Relaxed surfaces of Ti9Sn4O26 (C2/m)

Miller indices refer to the conventional cell with roughly a = 62.7 Å, b = 3.1 Å, c = 4.9 Å, beta = 90.7°. A slab's termination, or an adsorbate's site, needn't be the most stable one. Unless it was free, the lattice is the bulk crystal's, which may come from another functional.

A (001) slab (78 O, 12 Sn and 27 Ti atoms), relaxed in r2SCAN with the first 52 atoms held:
117
Lattice="3.0406 0 0 1.5203 31.2606 0 0 0 28.7078" pbc="T T F"
O 1.52 5.929 11.728
O 3.041 13.104 11.704
O 1.52 20.28 11.681
O 3.041 27.455 11.655
O 1.52 1.018 12.232
O 3.041 8.181 12.247
O 1.52 10.696 12.225
O 1.52 15.357 12.223
O 3.041 17.871 12.202
O 3.041 22.532 12.199
O 1.52 25.046 12.178
O 1.52 29.71 12.165
O 3.041 3.525 12.259
Ti 3.041 0.133 13.14
Ti 1.52 7.294 13.127
Ti 3.041 14.469 13.103
Ti 1.52 21.645 13.08
Ti 3.041 28.821 13.057
Ti 1.52 2.705 13.222
Ti 3.041 9.881 13.2
Ti 1.52 17.056 13.177
Ti 3.041 24.232 13.152
O 1.52 23.344 14.033
O 1.52 28.001 14.021
O 3.041 30.508 14.048
O 3.041 1.816 14.115
O 3.041 6.48 14.101
O 1.52 8.994 14.08
O 1.52 13.655 14.077
O 3.041 16.169 14.057
O 3.041 20.83 14.054
O 1.52 4.07 14.625
O 3.041 11.246 14.599
O 1.52 18.421 14.576
O 3.041 25.597 14.551
Sn 3.041 19.384 15.536
Sn 1.52 26.559 15.512
Sn 3.041 5.033 15.583
Sn 1.52 12.208 15.559
O 1.52 5.995 16.543
O 3.041 13.171 16.519
O 1.52 20.346 16.496
O 3.041 27.522 16.469
O 1.52 1.084 17.047
O 1.52 10.762 17.04
O 1.52 15.423 17.038
O 3.041 17.938 17.017
O 3.041 22.598 17.014
O 1.52 25.112 16.993
O 1.52 29.776 16.98
O 3.041 3.591 17.074
O 3.041 8.248 17.061
O 1.52 0.987 7.368
O 3.041 17.79 7.438
O 1.52 24.968 7.413
O 1.52 29.59 7.406
O 3.041 3.491 7.484
O 3.041 8.129 7.505
O 1.52 10.607 7.464
O 1.52 15.311 7.48
O 3.041 22.488 7.457
Ti 1.52 17.157 8.235
Ti 3.041 24.334 8.21
Ti 3.041 0.277 8.31
Ti 1.52 2.831 8.277
Ti 3.041 9.975 8.261
Ti 3.041 28.967 8.433
Ti 3.041 14.629 8.541
Ti 1.52 21.806 8.518
Ti 1.52 7.446 8.563
O 3.041 20.76 9.243
O 1.52 27.941 9.223
O 3.041 1.736 9.317
O 3.041 6.398 9.289
O 1.52 13.581 9.265
O 3.041 30.52 9.308
O 1.52 8.938 9.438
O 3.041 16.122 9.414
O 1.52 23.3 9.389
O 1.52 18.387 9.74
O 3.041 25.565 9.713
O 1.52 4.02 9.803
O 3.041 11.208 9.765
Sn 1.52 12.137 10.741
Sn 3.041 19.313 10.719
Sn 1.52 26.492 10.694
Sn 3.041 4.96 10.77
Ti 3.041 0.225 17.949
Ti 1.52 7.386 17.92
Ti 3.041 14.562 17.894
Ti 1.52 21.737 17.872
Ti 3.041 28.915 17.858
Ti 3.041 9.975 18.038
Ti 1.52 17.151 18.015
Ti 3.041 24.325 17.989
Ti 1.52 2.794 18.053
O 1.52 23.409 18.848
O 3.041 1.874 18.934
O 3.041 6.575 18.933
O 1.52 9.059 18.895
O 1.52 13.75 18.909
O 3.041 16.234 18.872
O 3.041 20.926 18.886
O 1.52 28.096 18.854
O 3.041 30.577 18.858
O 1.52 18.426 19.44
O 3.041 25.601 19.414
O 1.52 4.072 19.479
O 3.041 11.251 19.463
Sn 1.52 26.716 20.348
Sn 3.041 5.185 20.414
Sn 1.52 12.368 20.395
Sn 3.041 19.543 20.373
O 3.041 12.862 21.529
O 1.52 20.038 21.506
O 3.041 27.21 21.481
O 1.52 5.677 21.55

A (401) slab (78 O, 12 Sn and 27 Ti atoms), relaxed in r2SCAN:
117
Lattice="3.0406 0 0 1.5203 32.8369 0 0 0 31.8112" pbc="T T F"
O 1.52 14.385 7.365
O 3.041 12.094 8.263
Ti 3.041 14.04 8.309
O 3.041 15.793 9.306
O 3.041 7.494 9.482
Ti 1.52 11.788 9.521
O 3.041 30.912 9.525
O 1.52 13.51 9.801
O 3.041 22.548 9.754
O 1.52 5.113 10.169
Sn 1.52 16.692 10.334
Ti 1.52 7.013 10.4
Sn 1.52 31.822 10.385
O 3.041 11.032 10.511
O 1.52 20.231 10.574
O 3.041 17.954 10.721
Ti 1.52 22.151 10.697
O 3.041 2.594 10.825
O 1.52 0.285 10.923
Ti 3.041 4.663 11.398
O 1.52 8.748 11.501
O 1.52 23.976 11.683
Ti 1.52 2.06 11.84
O 3.041 6.404 11.798
Ti 3.041 19.811 11.775
O 1.52 15.667 12.039
O 3.041 21.58 12.11
Sn 3.041 9.809 12.227
O 1.52 30.879 12.254
O 1.52 3.917 12.43
Sn 3.041 24.92 12.618
O 3.041 13.295 12.815
O 1.52 19.149 12.894
O 1.52 11.024 12.953
O 1.52 26.219 12.984
O 3.041 28.509 12.996
O 3.041 1.461 13.066
Ti 3.041 15.137 13.261
Ti 3.041 30.466 13.413
Ti 1.52 12.633 13.932
O 3.041 8.888 14.077
O 3.041 16.936 14.102
Ti 1.52 27.966 14.085
O 1.52 14.623 14.332
O 3.041 32.135 14.316
O 3.041 24.028 14.399
O 1.52 29.8 14.539
Sn 1.52 18.134 14.685
O 1.52 6.485 14.782
Sn 3.041 0.593 14.866
O 3.041 12.217 15.085
O 1.52 21.652 15.143
Ti 1.52 8.372 15.234
O 3.041 27.351 15.229
O 3.041 19.36 15.337
O 3.041 4.009 15.465
O 1.52 1.714 15.608
Ti 1.52 23.586 15.64
Ti 3.041 5.901 15.906
O 1.52 10.088 16.203
Ti 3.041 21.053 16.172
O 3.041 7.794 16.346
O 1.52 25.28 16.474
Ti 1.52 3.431 16.578
O 1.52 17.289 16.583
O 3.041 22.988 16.668
O 1.52 32.422 16.726
Sn 3.041 11.209 16.946
O 1.52 5.318 17.029
Sn 3.041 26.506 17.126
O 3.041 14.84 17.273
O 1.52 20.612 17.413
O 1.52 12.505 17.495
O 3.041 30.017 17.479
O 3.041 2.915 17.735
Ti 3.041 16.674 17.726
O 1.52 27.703 17.709
Ti 3.041 32.006 17.879
Ti 1.52 14.174 18.398
Ti 1.52 29.503 18.551
O 3.041 10.342 18.745
O 1.52 16.13 18.815
O 3.041 18.421 18.828
O 1.52 0.779 18.858
O 3.041 25.491 18.917
O 1.52 31.344 18.997
Sn 1.52 19.719 19.193
O 1.52 7.886 19.381
Sn 3.041 1.993 19.584
O 3.041 13.761 19.557
O 1.52 23.06 19.701
O 3.041 28.973 19.772
O 3.041 5.399 20.013
Ti 1.52 9.743 19.971
Ti 1.52 24.829 20.037
O 3.041 20.663 20.128
O 1.52 3.055 20.311
Ti 3.041 7.14 20.413
O 1.52 11.518 20.888
O 3.041 9.209 20.986
Ti 3.041 22.489 21.114
O 1.52 26.686 21.09
O 3.041 24.408 21.237
O 3.041 0.771 21.3
Ti 1.52 4.79 21.411
Sn 3.041 12.818 21.426
Sn 3.041 27.948 21.477
O 1.52 6.69 21.643
O 3.041 31.129 22.011
O 1.52 22.092 22.057
Ti 1.52 0.014 22.29
O 3.041 4.309 22.33
O 1.52 13.728 22.286
O 1.52 28.847 22.506
Ti 1.52 30.6 23.503
O 1.52 32.546 23.548
O 3.041 30.255 24.447

A (100) slab (26 O, 4 Sn and 9 Ti atoms), relaxed in r2SCAN:
39
Lattice="3.0406 0 0 0 4.8152 0 0 0 45.1708" pbc="T T F"
O 0 4.001 7.33
Ti 1.52 4.502 8.266
O 0 0.846 9.049
O 1.52 3.228 9.619
Sn 0 2.18 10.55
O 1.52 1.232 11.516
O 0 3.654 12.002
Ti 1.52 4.613 12.841
O 0 0.652 13.747
O 1.52 3.616 14.52
Ti 0 4.474 15.426
O 1.52 0.62 16.257
O 0 3.055 16.768
Sn 1.52 2.083 17.72
O 0 1.114 18.671
O 1.52 3.555 19.18
Ti 0 4.507 20.015
O 1.52 0.57 20.917
O 0 3.49 21.687
Ti 1.52 4.385 22.585
O 0 0.464 23.484
O 1.52 3.384 24.254
Ti 0 4.263 25.156
O 1.52 0.399 25.991
O 0 2.84 26.5
Sn 1.52 1.871 27.451
O 0 0.9 28.402
O 1.52 3.334 28.914
Ti 0 4.296 29.745
O 1.52 0.338 30.651
O 0 3.302 31.424
Ti 1.52 4.157 32.33
O 0 0.3 33.169
O 1.52 2.722 33.655
Sn 0 1.775 34.621
O 1.52 0.726 35.551
O 0 3.108 36.122
Ti 1.52 4.268 36.905
O 0 4.769 37.841

A (201) slab (78 O, 12 Sn and 27 Ti atoms), relaxed in r2SCAN with the first 57 atoms held:
117
Lattice="3.0406 0 0 1.5203 31.6947 0 0 0 30.3275" pbc="T T F"
O 1.52 25.469 11.964
O 1.52 12.693 12.099
Ti 1.52 19.124 12.073
O 3.041 27.774 12.134
O 1.52 7.905 12.332
Ti 3.041 16.556 12.393
O 3.041 22.987 12.367
O 3.041 10.211 12.502
Sn 1.52 28.871 12.937
O 3.041 18.38 13.078
O 3.041 5.61 13.222
Ti 3.041 12.035 13.186
O 1.52 20.686 13.248
Ti 1.52 9.467 13.507
O 1.52 15.898 13.48
O 1.52 3.128 13.575
O 3.041 29.968 13.737
O 3.041 0.579 13.899
Sn 3.041 21.783 14.051
O 1.52 11.292 14.191
Ti 1.52 4.946 14.298
O 3.041 13.597 14.361
Ti 3.041 2.391 14.607
O 3.041 8.81 14.594
O 1.52 27.666 14.621
O 1.52 22.88 14.854
Ti 3.041 31.531 14.917
O 3.041 25.184 15.024
Sn 1.52 14.694 15.164
O 3.041 4.203 15.315
O 1.52 6.509 15.477
O 1.52 1.654 15.639
O 3.041 20.578 15.735
Ti 3.041 27.009 15.708
O 3.041 15.791 15.967
Ti 1.52 24.441 16.029
O 1.52 30.866 15.993
O 1.52 18.096 16.137
Sn 3.041 7.606 16.278
O 1.52 26.266 16.713
O 1.52 13.49 16.848
Ti 1.52 19.921 16.822
O 3.041 28.571 16.883
O 1.52 8.702 17.08
Ti 3.041 17.353 17.142
O 3.041 23.784 17.116
O 3.041 11.008 17.251
Sn 1.52 29.668 17.686
O 3.041 19.177 17.826
Ti 3.041 12.832 17.934
O 3.041 6.407 17.97
O 1.52 21.482 17.997
O 1.52 16.695 18.229
O 1.52 3.925 18.324
Ti 1.52 10.264 18.256
O 3.041 30.765 18.486
O 3.041 1.376 18.648
O 1.52 11.967 7.22
O 3.041 27.362 7.179
O 3.041 9.575 7.818
Ti 3.041 11.441 8.079
Sn 1.52 28.102 8.192
O 1.52 20.18 8.291
O 3.041 4.823 8.46
O 1.52 2.373 8.889
O 3.041 29.28 8.955
Ti 1.52 9.095 9.087
Ti 1.52 4.217 9.313
O 3.041 13.136 9.329
Sn 3.041 20.94 9.282
O 1.52 31.539 9.257
O 1.52 10.802 9.527
O 3.041 8.275 9.935
O 1.52 26.858 9.87
O 1.52 22.125 10.045
Ti 3.041 1.778 10.08
Ti 3.041 30.84 10.192
O 3.041 24.394 10.274
Sn 1.52 13.817 10.449
O 3.041 3.492 10.64
O 1.52 5.874 10.594
O 1.52 0.936 11.012
O 3.041 19.718 10.979
Ti 3.041 26.266 10.956
O 3.041 15.02 11.096
Ti 1.52 23.693 11.269
O 1.52 30.053 11.281
O 1.52 17.26 11.394
Sn 3.041 6.752 11.522
Sn 3.041 22.61 18.796
O 1.52 12.173 18.934
Ti 1.52 5.665 19.087
Ti 3.041 3.046 19.296
O 3.041 14.394 19.264
O 3.041 9.722 19.354
O 1.52 28.362 19.355
O 1.52 23.541 19.723
O 3.041 25.852 19.661
Ti 1.52 0.55 19.879
Sn 1.52 15.568 19.882
O 3.041 5.026 20.071
Ti 3.041 27.504 20.219
O 1.52 7.319 20.284
O 1.52 2.425 20.42
O 3.041 21.174 20.398
O 1.52 31.624 20.729
O 1.52 18.63 20.79
O 3.041 16.309 20.993
Ti 1.52 25.089 21.019
Sn 3.041 8.463 21.056
Ti 1.52 20.318 21.258
O 1.52 26.974 21.425
O 3.041 24.536 21.881
O 1.52 9.255 22.042
Ti 3.041 17.955 22.229
O 3.041 19.849 22.497
O 1.52 17.465 23.102
